Relaxed point defects in SrSnN2 (Pna21)

Each is one defect in a periodic cell, named by the atoms that it adds and removes. Nearby atoms may have rearranged, and its site needn't be the most stable one. Unless it was free, the lattice is the bulk crystal's, which may come from another functional.

N in place of one Sr atom (N33Sn16Sr15, charge +3), loosely relaxed in r2SCAN:
64
Lattice="0 0 11.3862 -5.9027 -8.4157 5.6931 5.9027 -8.4157 5.6931" pbc="T T T"
Sr -0.345 -0.955 2.739
N -0.609 -4.917 4.994
N -0.58 -1.336 5.363
Sr 0.257 -7.138 5.722
Sr -3.172 -5.426 5.657
Sr 3.783 -5.429 5.747
Sn 0.189 -3.2 5.819
N 3.044 -9.145 7.879
N -0.033 -3.374 7.898
N -2.797 -9.279 8.04
N 0.604 -7.018 8.266
N -2.427 -5.622 8.254
N 3.622 -5.515 8.334
Sr -0.293 -0.898 8.401
Sr -0.219 -9.431 8.566
Sn -0.416 -5.261 8.603
Sr 2.72 -11.573 8.667
Sn 2.623 -7.261 8.712
Sr -3.323 -11.682 8.792
Sn -3.303 -7.401 8.804
N 0.21 -13.396 10.603
N -0.306 -4.998 10.68
N 2.783 -7.586 10.751
N -3.1 -7.683 10.958
N -0.625 -9.768 11.068
N 2.421 -11.248 11.187
Sr -2.794 -5.104 11.178
N -0.118 -0.769 11.197
N -3.592 -11.489 11.277
Sr 0.262 -7.372 11.37
Sr 3.488 -5.258 11.395
Sn 0.385 -11.52 11.453
Sn -2.635 -9.651 11.527
Sn 3.307 -9.418 11.519
Sn 0.497 -3.467 11.628
N 0.186 -11.836 13.497
Sn -3.324 -7.311 13.519
N -2.789 -9.261 13.62
N 3.148 -9.096 13.586
N 0.108 -3.405 13.602
N -2.429 -5.532 13.77
N 0.565 -7.015 13.921
Sr 2.724 -11.525 14.027
N 3.632 -5.491 13.999
Sr -3.38 -11.666 14.114
N 0.603 -15.524 14.171
Sr -0.304 -9.458 14.246
Sn -0.232 -13.65 14.341
Sn 2.604 -7.257 14.309
Sn -0.461 -5.288 14.359
N -0.001 -13.303 16.387
N 2.629 -7.508 16.388
N 2.391 -11.105 16.618
N -3.967 -8.04 16.67
Sr 0.193 -15.792 16.833
N -3.515 -11.365 16.782
N -5.033 -8.541 16.784
N -0.579 -9.615 16.854
Sn 0.397 -11.493 17.197
Sn 2.892 -9.265 17.252
Sn -2.513 -9.737 17.463
N 0.269 -11.784 19.227
N 0.587 -15.442 19.292
Sn -0.202 -13.666 19.989

N in place of one Sr atom (N33Sn16Sr15, charge -1, atomic moments summing to 1.3 μB), loosely relaxed in r2SCAN:
64
Lattice="0 0 11.3862 -5.9027 -8.4157 5.6931 5.9027 -8.4157 5.6931" pbc="T T T"
Sr -0.267 -0.87 2.413
N -0.387 -4.97 5.008
N -0.601 -1.386 5.122
Sr 0.155 -7.326 5.691
Sr 3.501 -5.466 5.703
Sr -2.912 -5.443 5.715
Sn 0.232 -3.168 5.775
N -2.899 -9.231 7.858
N 3.003 -9.198 7.856
N -0.012 -3.36 7.859
N 0.539 -7.06 8.24
N -2.414 -5.575 8.236
N 3.536 -5.569 8.303
Sr -0.305 -9.498 8.409
Sr -3.33 -11.605 8.625
Sn -0.396 -5.253 8.632
Sr 2.837 -11.557 8.673
Sn -3.284 -7.393 8.71
Sn 2.558 -7.367 8.678
Sr -0.186 -0.916 8.807
N 0.174 -13.379 10.624
N -2.938 -7.707 10.748
N 2.671 -7.65 10.74
N -0.207 -5.016 10.695
N -0.639 -9.851 10.955
N -3.566 -11.447 11.181
N 2.431 -11.275 11.24
N -0.681 -1.393 11.182
Sr 0.173 -7.423 11.35
Sr -2.703 -5.253 11.326
Sr 3.184 -5.256 11.385
N 0.179 -14.388 11.452
Sn -2.635 -9.596 11.502
Sn 3.38 -9.425 11.499
Sn 0.278 -3.187 11.497
Sn 0.427 -11.418 11.625
N -2.794 -9.281 13.539
N 0.143 -11.832 13.625
N 3.335 -9.119 13.559
N 0.195 -3.459 13.563
N -2.348 -5.554 13.806
N 0.589 -7.094 13.876
Sr -3.388 -11.661 14.1
Sr 2.775 -11.522 14.148
N 3.608 -5.542 14.051
Sn -3.187 -7.382 14.271
Sn 2.599 -7.373 14.341
Sn -0.362 -5.291 14.339
N 0.602 -15.487 14.379
Sn -0.338 -13.691 14.444
Sr -0.435 -9.439 14.486
N -2.501 -7.719 16.191
N 2.58 -7.677 16.388
N -0.27 -13.41 16.535
N -3.618 -11.272 16.67
N 2.337 -11.292 16.678
Sr 0.369 -15.908 16.951
N -0.589 -9.832 17.025
Sn -2.657 -9.506 17.189
Sn 3.203 -9.471 17.179
Sn 0.38 -11.613 17.273
N 0.369 -11.902 19.354
N 0.722 -15.515 19.466
Sn -0.233 -13.777 19.845

N in place of one Sr atom (N33Sn16Sr15, charge -3), loosely relaxed in r2SCAN:
64
Lattice="0 0 11.3862 -5.9027 -8.4157 5.6931 5.9027 -8.4157 5.6931" pbc="T T T"
Sr -0.081 -1.017 2.461
N -0.512 -4.868 4.996
N -0.671 -1.312 5.115
Sr 0.268 -7.2 5.619
Sr -2.99 -5.341 5.692
Sn 0.158 -3.092 5.771
N -3.077 -9.204 7.868
N 3.188 -9.107 7.856
N -0.046 -3.352 7.857
N 0.293 -11.745 7.978
N 0.538 -7.033 8.203
N -2.477 -5.512 8.222
Sr -0.539 -9.359 8.335
N 3.58 -5.554 8.389
Sn -0.448 -5.242 8.611
Sn -3.409 -7.314 8.655
Sn 2.556 -7.318 8.697
Sr -3.136 -11.68 8.817
Sr 2.704 -11.459 8.762
Sr -0.039 -0.885 8.834
N 0.303 -13.337 10.664
N -3.167 -7.595 10.702
N -0.332 -5.078 10.684
N 2.635 -7.571 10.767
N -0.751 -9.773 10.921
N -3.698 -11.257 11.183
N -0.601 -1.51 11.229
N 2.329 -11.137 11.309
Sr -2.832 -5.181 11.313
Sr 0.198 -7.421 11.441
Sr 3.281 -5.173 11.354
Sn 0.272 -11.463 11.529
Sn -2.74 -9.451 11.474
Sn 3.333 -9.345 11.548
Sn 0.408 -3.344 11.454
Sr -0.944 -15.106 11.832
N -2.926 -9.166 13.515
N 0.458 -3.556 13.52
N 0.06 -11.675 13.62
N 3.41 -9.027 13.6
Sr -3.346 -11.726 13.808
N -2.34 -5.438 13.763
N 3.68 -5.522 13.873
N 0.609 -7.092 14.031
N 0.483 -15.334 14.099
Sr 2.699 -11.405 14.091
Sn -3.25 -7.247 14.272
Sn -0.36 -5.247 14.349
Sn 2.688 -7.27 14.394
Sn -0.338 -13.495 14.521
Sr -0.644 -9.364 14.576
N -2.495 -7.616 16.16
N 2.804 -7.61 16.434
N -3.588 -11.309 16.475
N -0.13 -13.309 16.56
N 2.294 -11.203 16.663
Sr 0.233 -15.805 16.976
N -5.506 -8.795 16.985
N -0.751 -9.698 17.061
Sn -3.126 -9.353 17.13
Sn 3.216 -9.465 17.191
Sn 0.3 -11.435 17.306
N 0.697 -15.363 19.418
Sn -0.205 -13.634 20.052

N in place of one Sr atom (N33Sn16Sr15, charge +2, atomic moments summing to 0.7 μB), loosely relaxed in r2SCAN:
64
Lattice="0 0 11.3862 -5.9027 -8.4157 5.6931 5.9027 -8.4157 5.6931" pbc="T T T"
Sr -0.258 -0.952 2.726
N -0.563 -4.979 5.014
N -0.521 -1.351 5.34
Sr -3.19 -5.524 5.608
Sr 0.385 -7.187 5.738
Sn 0.2 -3.233 5.822
N 3.142 -9.124 7.869
N -0.024 -3.383 7.901
N -2.888 -9.274 8.05
N -2.418 -5.633 8.249
N 0.625 -7.026 8.311
N 3.628 -5.503 8.344
Sr -0.195 -0.878 8.438
Sr -0.296 -9.407 8.523
Sr 2.773 -11.534 8.648
Sn -0.41 -5.266 8.629
Sn 2.664 -7.282 8.708
Sr -3.35 -11.717 8.755
Sn -3.32 -7.383 8.829
N 0.245 -13.349 10.581
N -0.333 -4.97 10.699
N 2.866 -7.58 10.755
N -3.118 -7.673 10.997
N -0.61 -9.735 11.053
N 2.463 -11.243 11.186
Sr -2.814 -5.063 11.193
N -0.378 -1.213 11.225
N -3.572 -11.503 11.26
Sr -2.055 -13.826 11.442
Sn 0.422 -11.483 11.441
Sr 0.329 -7.337 11.362
Sr 3.472 -5.219 11.407
Sn -2.628 -9.66 11.521
Sn 3.375 -9.423 11.519
Sn 0.408 -3.349 11.603
N 0.196 -11.8 13.485
Sn -3.318 -7.3 13.457
N -2.817 -9.267 13.613
N 3.254 -9.086 13.58
N 0.096 -3.427 13.615
N -2.406 -5.545 13.801
N 0.61 -7.04 13.929
Sr 2.76 -11.518 14.008
N 3.666 -5.483 13.99
Sr -3.387 -11.681 14.127
N 0.591 -15.474 14.223
Sr -0.337 -9.442 14.265
Sn 2.658 -7.267 14.324
Sn -0.233 -13.596 14.361
Sn -0.425 -5.307 14.361
N -0.013 -13.227 16.404
N 2.743 -7.511 16.391
N 2.397 -11.053 16.607
N -4.324 -8.276 16.716
Sr 0.125 -15.759 16.833
N -3.543 -11.408 16.797
N -5.52 -8.574 16.771
N -0.695 -9.563 16.877
Sn 0.404 -11.395 17.196
Sn 3.187 -9.278 17.214
Sn -2.673 -9.69 17.429
N 0.602 -15.395 19.248
N 0.318 -11.735 19.226
Sn -0.172 -13.621 19.967

N in place of one Sr atom (N33Sn16Sr15, charge -2, atomic moments summing to 0.6 μB), loosely relaxed in r2SCAN:
64
Lattice="0 0 11.3862 -5.9027 -8.4157 5.6931 5.9027 -8.4157 5.6931" pbc="T T T"
Sr -0.12 -1.001 2.602
N -0.542 -4.85 4.978
N -0.649 -1.292 5.182
Sr 0.236 -7.171 5.62
Sr -3.016 -5.354 5.697
Sn 0.169 -3.104 5.771
N -3.058 -9.21 7.846
N 3.19 -9.118 7.873
N -0.018 -3.359 7.858
N 0.279 -11.76 7.974
N 0.54 -7.041 8.211
N -2.461 -5.513 8.228
Sr -0.507 -9.374 8.371
N 3.588 -5.568 8.379
Sn -3.397 -7.317 8.637
Sn -0.431 -5.243 8.612
Sn 2.553 -7.323 8.713
Sr -0.054 -0.911 8.716
Sr -3.163 -11.686 8.794
Sr 2.69 -11.492 8.765
N 0.294 -13.336 10.664
N -3.167 -7.602 10.683
N -0.283 -5.056 10.682
N 2.648 -7.574 10.777
N -0.739 -9.761 10.941
N -3.691 -11.265 11.166
N -0.621 -1.44 11.235
N 2.332 -11.141 11.314
Sr -2.786 -5.187 11.292
Sr 3.288 -5.179 11.344
N 0.254 -0.38 11.288
Sr 0.205 -7.406 11.432
Sn 0.273 -11.462 11.526
Sn -2.738 -9.456 11.464
Sn 0.435 -3.321 11.462
Sn 3.331 -9.349 11.562
Sr -1.062 -15.017 11.837
N -2.93 -9.176 13.508
N 0.385 -3.498 13.523
N 0.052 -11.69 13.616
N 3.392 -9.038 13.622
N -2.354 -5.452 13.75
Sr -3.319 -11.73 13.801
N 3.673 -5.528 13.868
N 0.493 -15.348 14.049
N 0.605 -7.067 14.009
Sr 2.672 -11.425 14.085
Sn -3.243 -7.261 14.267
Sn -0.38 -5.237 14.335
Sn 2.672 -7.266 14.392
Sn -0.326 -13.513 14.515
Sr -0.606 -9.355 14.524
N -2.467 -7.624 16.15
N 2.751 -7.597 16.439
N -3.566 -11.273 16.493
N -0.125 -13.327 16.55
N 2.302 -11.214 16.672
Sr 0.256 -15.785 17.009
N -0.688 -9.707 17.04
Sn -2.887 -9.397 17.137
Sn 3.131 -9.441 17.211
Sn 0.317 -11.469 17.308
N 0.684 -15.393 19.466
Sn -0.217 -13.645 20.06

N in place of one Sn atom (N33Sn15Sr16, charge +1), loosely relaxed in r2SCAN:
64
Lattice="0 0 11.3862 -5.9027 -8.4157 5.6931 5.9027 -8.4157 5.6931" pbc="T T T"
Sr -0.472 -1.025 2.824
N 2.875 -7.511 5.083
N -0.4 -4.958 5.064
N -0.851 -1.368 5.402
Sr 0.315 -7.341 5.687
Sr -2.841 -5.3 5.743
Sr 3.445 -5.079 5.69
Sn 0.179 -3.146 5.84
N -2.607 -9.262 7.857
N 2.972 -9.181 7.889
N 0 -3.362 7.913
N 0.564 -7.037 8.26
N -2.41 -5.588 8.286
N 3.614 -5.504 8.255
Sr -3.396 -11.564 8.497
Sr 2.665 -11.595 8.643
Sr -0.181 -9.536 8.615
Sr -0.483 -0.972 8.563
Sn -3.184 -7.469 8.653
Sn 2.586 -7.292 8.66
Sn -0.396 -5.251 8.675
N -2.836 -7.809 10.72
N 2.668 -7.578 10.74
N -0.233 -4.957 10.736
N 0.106 -13.009 10.948
N -3.691 -11.312 11.099
N 1.907 -11.357 11.239
N -0.317 -10.308 11.186
N -0.583 -1.275 11.163
Sr 0.312 -15.776 11.34
Sr -2.698 -5.237 11.333
Sr 0.207 -7.31 11.403
Sr 3.468 -5.246 11.376
Sn 0.291 -3.133 11.536
N 0.464 -11.631 11.608
Sn -2.473 -9.703 11.55
Sn 3.026 -9.438 11.562
N 0.291 -11.839 13.072
N -2.684 -9.258 13.579
N 2.95 -9.137 13.623
N 0.031 -3.395 13.594
N 0.664 -15.592 13.931
N -2.422 -5.579 13.904
N 0.598 -7.007 13.975
Sr 2.673 -11.603 14.15
Sr -0.161 -9.504 14.118
N 3.645 -5.443 14.064
Sn -0.209 -13.702 14.164
Sr -3.42 -11.589 14.287
Sn -3.262 -7.415 14.351
Sn 2.621 -7.241 14.413
Sn -0.425 -5.247 14.385
N 0.073 -13.381 16.213
N -3.156 -7.7 16.414
N 2.428 -11.219 16.673
N -0.564 -9.774 16.656
N -3.549 -11.353 16.869
Sr 0.457 -15.879 17.018
Sn 0.428 -11.527 17.11
Sn -2.57 -9.527 17.18
Sn 3.268 -9.413 17.208
N 0.309 -11.841 19.148
N 0.583 -15.452 19.691
Sn -0.214 -13.549 20.12

N in place of one Sn atom (N33Sn15Sr16, charge +3), loosely relaxed in r2SCAN:
64
Lattice="0 0 11.3862 -5.9027 -8.4157 5.6931 5.9027 -8.4157 5.6931" pbc="T T T"
Sr -0.445 -1.091 2.861
N -0.567 -4.856 4.999
N 2.788 -7.54 5.12
N -0.571 -1.27 5.462
Sr 0.226 -7.223 5.614
Sr -2.995 -5.253 5.731
Sn 0.226 -3.194 5.845
N -2.798 -9.231 7.826
N 2.98 -9.23 7.933
N 0.086 -3.394 7.891
N 0.507 -7.059 8.206
Sr -0.304 -9.432 8.313
N 3.539 -5.6 8.271
N -2.433 -5.543 8.281
Sr 2.61 -11.667 8.391
Sr -3.324 -11.608 8.475
Sn -3.236 -7.413 8.633
Sn 2.514 -7.346 8.623
Sn -0.389 -5.26 8.645
Sr -0.364 -1.03 8.625
N 0.268 -13.7 10.658
N -2.849 -7.724 10.692
N 2.576 -7.577 10.722
N -0.185 -4.966 10.698
N 0.973 -10.57 11.042
N -0.05 -9.988 11.039
N -3.597 -11.373 11.083
N 2.069 -11.038 11.054
N -0.673 -1.352 11.137
Sr -2.643 -5.216 11.259
Sr -2.221 -13.592 11.404
Sr 3.24 -5.231 11.381
Sr 0.443 -16.002 11.518
Sr 0.132 -7.27 11.457
Sn 0.294 -3.14 11.512
Sn -2.949 -9.52 11.566
Sn 3.45 -9.102 11.645
N 0.161 -11.994 13.528
N -2.69 -9.245 13.555
N 3.032 -9.168 13.634
N 0.123 -3.427 13.565
N -2.381 -5.596 13.757
N 0.55 -7.057 14.031
N 3.587 -5.546 13.972
N 0.603 -15.61 14.116
Sr -3.322 -11.666 14.231
Sr 2.619 -11.591 14.272
Sr -0.23 -9.542 14.257
Sn -3.226 -7.365 14.342
Sn -0.427 -5.24 14.343
Sn -0.34 -13.79 14.357
Sn 2.578 -7.283 14.458
N -0.162 -13.391 16.405
N -3.031 -7.65 16.381
N -3.576 -11.282 16.763
N 2.347 -11.268 16.807
N -0.546 -9.733 16.816
Sr 0.454 -15.716 17.009
Sn 0.329 -11.563 17.207
Sn -2.587 -9.511 17.151
Sn 3.212 -9.425 17.241
N 0.148 -11.867 19.264
N 0.644 -15.541 19.578
Sn -0.281 -13.724 20.031

N in place of one Sn atom (N33Sn15Sr16, charge -1), loosely relaxed in r2SCAN:
64
Lattice="0 0 11.3862 -5.9027 -8.4157 5.6931 5.9027 -8.4157 5.6931" pbc="T T T"
Sr -0.555 -1.091 2.784
N -0.482 -4.823 5.01
N -0.808 -1.401 5.366
Sr -3.015 -5.216 5.587
Sr 0.254 -7.16 5.662
Sn 0.313 -3.129 5.815
N -2.712 -9.209 7.82
N 2.843 -9.254 7.916
N 0.252 -3.365 7.872
N 3.645 -5.629 8.149
N 0.5 -6.989 8.243
N -2.435 -5.494 8.151
Sr -0.215 -9.475 8.258
Sr -3.241 -11.582 8.473
Sn -3.169 -7.385 8.625
Sn 2.526 -7.296 8.61
Sn -0.417 -5.164 8.624
Sr -0.526 -1.076 8.579
Sr 2.271 -11.669 8.679
N 0.368 -13.723 10.49
N -2.729 -7.696 10.658
N 2.698 -7.46 10.689
N -0.319 -4.88 10.682
N -0.195 -9.758 11.033
N -3.501 -11.295 11.051
N -0.68 -1.314 11.175
Sr -2.032 -13.554 11.272
Sr -5.338 -7.658 11.274
Sr 0.22 -7.2 11.345
Sr 0.498 -15.943 11.435
N 1.744 -10.978 11.355
N 0.427 -10.857 11.418
Sr -2.774 -5.213 11.365
Sn -2.416 -9.56 11.472
Sn 3.125 -9.266 11.516
Sr 3.435 -5.244 11.52
Sn 0.323 -3.109 11.486
N -2.52 -9.211 13.497
N 0.214 -3.39 13.548
N 2.924 -9.132 13.587
N -2.464 -5.501 13.904
N 0.667 -15.629 14.04
N 0.543 -6.943 13.975
Sr 2.391 -11.596 14.127
N 3.612 -5.548 14.054
Sr -3.109 -11.622 14.202
Sr -0.166 -9.398 14.31
Sn -3.243 -7.415 14.278
Sn -0.452 -5.159 14.35
Sn 2.556 -7.263 14.44
N -0.053 -11.808 14.519
Sn -0.305 -13.842 14.568
N -2.985 -7.665 16.333
N 2.757 -7.563 16.494
N -0.032 -13.752 16.655
N 2.347 -11.282 16.691
N -3.526 -11.293 16.759
Sn 0.287 -11.648 16.906
N -0.477 -9.662 16.897
Sn -2.521 -9.5 17.149
Sn 3.159 -9.473 17.222
N 0.044 -11.945 19.057
N 0.662 -15.756 19.43
Sn -0.181 -13.865 19.923

N in place of one Sn atom (N33Sn15Sr16, charge -3), loosely relaxed in r2SCAN:
64
Lattice="0 0 11.3862 -5.9027 -8.4157 5.6931 5.9027 -8.4157 5.6931" pbc="T T T"
Sr -0.543 -1.105 2.966
N -0.519 -4.939 5.047
N 2.659 -7.551 5.157
Sr -3.068 -5.183 5.586
N -0.645 -1.333 5.555
Sr 0.169 -7.264 5.75
Sn 0.237 -3.199 5.852
N -2.792 -9.214 7.824
N 2.974 -9.19 7.9
N 0.139 -3.449 7.921
N 3.578 -5.579 8.196
N -2.477 -5.534 8.198
Sr 2.358 -11.644 8.3
N 0.503 -7.071 8.342
Sr -0.361 -1.06 8.527
Sr -3.324 -11.565 8.561
Sr -0.323 -9.58 8.56
Sn -3.289 -7.406 8.664
Sn 2.56 -7.309 8.683
Sn -0.457 -5.251 8.673
N 1.334 -10.612 10.384
N 0.157 -13.661 10.655
N -3.001 -7.684 10.698
N 2.899 -7.463 10.744
N -0.34 -4.936 10.732
N 2.494 -11.107 10.871
N 0.809 -9.568 10.904
N -3.66 -11.363 11.098
N -0.69 -1.341 11.094
Sr -2.238 -13.557 11.333
Sr -2.78 -5.285 11.335
Sn -2.425 -9.622 11.44
Sr 0.268 -7.28 11.357
Sr 0.39 -15.92 11.472
Sn 0.269 -3.136 11.51
Sn 3.251 -9.277 11.647
Sr 3.444 -5.199 11.577
N -2.804 -9.244 13.525
N 0.115 -3.41 13.576
N 3.064 -9.118 13.716
N -2.478 -5.563 13.872
N 0.555 -15.622 14.024
N 0.516 -6.999 13.965
N 3.516 -5.519 14.116
Sr -3.251 -11.634 14.178
Sr 2.524 -11.557 14.229
Sr -0.334 -9.442 14.16
N 0.09 -11.786 14.31
Sn -3.334 -7.417 14.307
Sn -0.489 -5.221 14.383
Sn -0.326 -13.772 14.491
Sn 2.522 -7.275 14.487
N -3.103 -7.662 16.377
N -0.087 -13.647 16.565
N -3.593 -11.31 16.763
N 2.334 -11.285 16.833
N -0.577 -9.69 16.782
Sn 0.247 -11.612 16.904
Sr 0.472 -15.957 17.039
Sn -2.603 -9.505 17.16
Sn 3.187 -9.431 17.219
N -0.095 -11.922 19.023
N 0.569 -15.601 19.504
Sn -0.279 -13.752 20.059

N in place of one Sn atom (N33Sn15Sr16, charge +2, atomic moments summing to 0.7 μB), loosely relaxed in r2SCAN:
64
Lattice="0 0 11.3862 -5.9027 -8.4157 5.6931 5.9027 -8.4157 5.6931" pbc="T T T"
Sr -0.442 -1.083 2.837
N -0.575 -4.859 5.001
N 2.802 -7.534 5.123
N -0.595 -1.309 5.423
Sr 0.243 -7.214 5.616
Sr -3 -5.248 5.739
Sn 0.24 -3.203 5.84
N -2.809 -9.224 7.826
N 2.978 -9.22 7.933
N 0.155 -3.401 7.885
N 0.513 -7.044 8.21
Sr -0.308 -9.422 8.294
N 3.576 -5.606 8.288
N -2.427 -5.523 8.277
Sr 2.594 -11.66 8.377
Sr -3.302 -11.613 8.466
Sn -3.241 -7.395 8.624
Sn 2.526 -7.332 8.63
Sn -0.386 -5.242 8.643
Sr -0.363 -1.055 8.622
N 0.296 -13.721 10.557
N -2.805 -7.733 10.676
N 2.545 -7.6 10.73
N -0.209 -4.964 10.703
N 2.047 -11.053 11.047
N 0.957 -10.585 11.031
N -0.061 -10.021 11.016
N -3.587 -11.372 11.064
N -0.657 -1.339 11.16
Sr -2.68 -5.218 11.258
Sr -2.167 -13.57 11.424
Sr 3.262 -5.254 11.385
Sr 0.421 -15.963 11.531
Sr 0.103 -7.273 11.463
Sn 0.299 -3.142 11.511
Sn -2.925 -9.526 11.568
Sn 3.437 -9.124 11.645
N -2.694 -9.244 13.55
N 3.04 -9.159 13.639
N 0.137 -3.428 13.566
N 0.125 -11.868 13.675
N -2.386 -5.599 13.757
N 0.549 -7.05 14.035
N 3.587 -5.546 13.973
N 0.605 -15.575 14.116
Sr -3.236 -11.668 14.236
Sr 2.513 -11.578 14.269
Sr -0.263 -9.557 14.299
Sn -3.258 -7.371 14.321
Sn -0.431 -5.236 14.345
Sn -0.293 -13.684 14.42
Sn 2.577 -7.274 14.459
N -3.057 -7.65 16.37
N -0.165 -13.469 16.52
N -3.57 -11.295 16.766
N 2.338 -11.268 16.84
N -0.553 -9.716 16.863
Sr 0.457 -15.765 16.971
Sn 0.301 -11.585 17.188
Sn -2.6 -9.506 17.156
Sn 3.215 -9.427 17.243
N 0.137 -11.853 19.265
N 0.641 -15.601 19.488
Sn -0.255 -13.77 19.925

N in place of one Sn atom (N33Sn15Sr16, charge -2, atomic moments summing to 0.7 μB), loosely relaxed in r2SCAN:
64
Lattice="0 0 11.3862 -5.9027 -8.4157 5.6931 5.9027 -8.4157 5.6931" pbc="T T T"
Sr -0.547 -1.107 2.902
N -0.517 -4.89 5.041
N 2.663 -7.559 5.161
N -0.668 -1.343 5.502
Sr -3.068 -5.159 5.571
Sr 0.159 -7.242 5.721
Sn 0.266 -3.18 5.85
N -2.752 -9.204 7.814
N 2.919 -9.223 7.919
N 0.211 -3.421 7.912
N 3.581 -5.613 8.212
N -2.453 -5.51 8.163
N 0.486 -7.058 8.33
Sr 2.294 -11.641 8.421
Sr -3.274 -11.581 8.508
Sr -0.301 -9.548 8.498
Sn -3.241 -7.384 8.624
Sr -0.391 -1.062 8.564
Sn 2.531 -7.324 8.673
Sn -0.434 -5.219 8.656
N 0.201 -13.689 10.617
N 1.054 -10.635 10.578
N -2.905 -7.676 10.666
N -0.34 -4.903 10.713
N 2.762 -7.51 10.752
N 2.288 -11.022 10.963
N -3.61 -11.364 11.066
N -0.698 -1.329 11.134
N 0.445 -9.66 11.165
Sr -2.196 -13.587 11.332
Sn -2.483 -9.595 11.404
Sr 0.229 -7.236 11.376
Sr -2.766 -5.248 11.356
Sr 0.442 -15.936 11.463
Sr 3.419 -5.24 11.541
Sn 0.291 -3.121 11.504
Sn 3.258 -9.274 11.652
N -2.653 -9.217 13.461
N 0.168 -3.401 13.567
N 3.045 -9.131 13.714
N -2.466 -5.526 13.884
N 0.596 -15.634 14.032
N 0.522 -6.974 13.982
N 3.544 -5.549 14.087
Sr -3.158 -11.622 14.186
Sr 2.484 -11.575 14.226
Sr -0.219 -9.447 14.157
N 0.04 -11.814 14.267
Sn -3.276 -7.409 14.282
Sn -0.468 -5.189 14.379
Sn -0.318 -13.798 14.489
Sn 2.527 -7.278 14.491
N -3.05 -7.66 16.346
N -0.088 -13.662 16.568
N -3.568 -11.301 16.754
N 2.324 -11.294 16.82
N -0.544 -9.696 16.797
Sn 0.248 -11.627 16.94
Sr 0.511 -15.968 17.006
Sn -2.569 -9.502 17.146
Sn 3.165 -9.446 17.232
N -0.098 -11.933 19.043
N 0.623 -15.645 19.473
Sn -0.262 -13.8 20.028

Sr in place of one N atom (N31Sn16Sr17, charge +1), loosely relaxed in r2SCAN:
64
Lattice="0 0 11.3862 -5.9027 -8.4157 5.6931 5.9027 -8.4157 5.6931" pbc="T T T"
Sr -0.339 -0.969 2.823
N 0.353 -4.994 4.894
N -3.284 -7.517 5.206
N -0.582 -1.34 5.366
Sr -2.001 -5.152 5.495
Sr 0.504 -7.457 5.675
Sr 3.168 -5.209 5.792
Sn 0.471 -3.099 5.765
N 3.127 -9.163 7.841
N 0.046 -3.479 7.772
N -2.566 -9.331 7.995
N 0.519 -7.138 8.214
N -2.386 -5.632 8.217
Sr -0.363 -1.12 8.308
Sr 2.638 -11.578 8.527
N 3.13 -5.392 8.451
Sr -3.289 -11.607 8.582
Sr -0.246 -9.492 8.599
Sn -0.358 -5.319 8.646
Sn 2.533 -7.355 8.673
Sn -3.322 -7.586 8.834
N -0.265 -13.396 10.721
N 2.754 -7.731 10.706
N -0.105 -4.985 10.706
Sr -0.104 -15.946 10.821
N -2.978 -7.575 10.903
N -0.704 -1.468 10.891
N 2.372 -11.462 11.16
N -3.424 -11.196 11.191
N -0.537 -9.709 11.193
Sr 0.306 -7.389 11.357
Sr 3.074 -5.253 11.353
Sn 0.276 -11.537 11.514
Sn 3.255 -9.566 11.478
Sr -2.535 -5.217 11.465
Sn 0.334 -3.124 11.488
Sn -2.546 -9.409 11.663
Sr 1.455 -14.144 12.55
N 3.099 -9.239 13.532
N 0.086 -3.36 13.547
N 0.2 -11.968 13.572
N -2.75 -9.138 13.723
N 0.639 -7.129 13.887
N 3.529 -5.551 13.89
N -2.263 -5.517 14.142
Sr -0.274 -9.522 14.228
Sr 2.691 -11.573 14.313
Sr -3.41 -11.473 14.335
Sn 2.661 -7.374 14.3
Sn -0.176 -5.279 14.267
Sn -0.683 -13.754 14.453
Sn -3.281 -7.308 14.489
N 2.96 -7.652 16.363
N -0.392 -13.372 16.502
N 2.276 -11.331 16.82
N -0.605 -9.701 16.777
N -3.551 -11.199 16.873
Sr 0.344 -15.708 17.106
Sn 0.232 -11.557 17.215
Sn 3.241 -9.545 17.177
Sn -2.613 -9.393 17.313
N 0.222 -11.837 19.284
N 0.576 -15.487 19.691
Sn -0.374 -13.631 20.016

Sr in place of one N atom (N31Sn16Sr17, charge +3), loosely relaxed in r2SCAN:
64
Lattice="0 0 11.3862 -5.9027 -8.4157 5.6931 5.9027 -8.4157 5.6931" pbc="T T T"
Sr -0.049 -1.071 2.905
N -0.183 -5.129 5.002
N -0.507 -1.452 5.404
Sr -2.721 -5.295 5.639
Sr 3.46 -5.237 5.795
Sn 0.343 -3.304 5.798
Sr 0.592 -7.33 5.883
N -3.222 -9.241 7.916
N 3.465 -9.086 7.884
N 0.082 -3.541 7.86
N -2.301 -5.651 8.135
N 0.172 -11.792 8.194
Sr -0.17 -1.033 8.313
Sr 3.008 -11.515 8.399
Sr -0.688 -9.257 8.432
N 0.748 -7.179 8.388
N 3.61 -5.444 8.417
Sr -3.428 -11.744 8.52
Sn -0.286 -5.427 8.631
Sn -3.394 -7.301 8.678
Sn 2.829 -7.338 8.731
Sn 0.34 -11.582 10.351
N -0.073 -13.557 10.607
N -3.121 -7.718 10.7
N -0.451 -4.995 10.663
N 2.926 -7.653 10.783
N -0.636 -1.481 10.818
N -3.539 -11.413 11.076
N 2.26 -11.254 11.065
N -0.606 -9.873 11.071
Sr 0.345 -7.364 11.269
Sr 3.348 -5.244 11.304
Sn 3.406 -9.523 11.435
Sr 0.259 -15.873 11.5
Sn -2.687 -9.567 11.478
Sr -2.844 -5.388 11.505
Sn 0.237 -3.243 11.493
Sr 0.885 -10.386 13.102
N 3.137 -9.353 13.536
N -2.988 -9.246 13.513
N -0.034 -3.513 13.554
N 0.609 -7.246 13.872
N 3.456 -5.61 13.859
N -2.389 -5.665 13.997
N 0.494 -15.367 14.103
Sr -3.404 -11.624 14.262
Sn 2.646 -7.46 14.314
Sn -3.524 -7.355 14.259
Sn -0.343 -5.407 14.333
Sn -0.211 -13.403 14.42
Sr 3.526 -11.633 14.77
Sr -1.046 -8.745 14.93
N -3.159 -7.769 16.299
N 2.923 -7.601 16.38
N -0.084 -13.289 16.628
Sr 0.189 -15.772 16.843
N -3.627 -11.401 16.844
N 2.379 -11.233 17.059
N -0.705 -9.68 17.196
Sn 3.382 -9.411 17.237
Sn -2.849 -9.565 17.313
Sn 0.356 -11.452 17.405
N 0.481 -15.507 19.349
Sn -0.447 -13.816 19.923
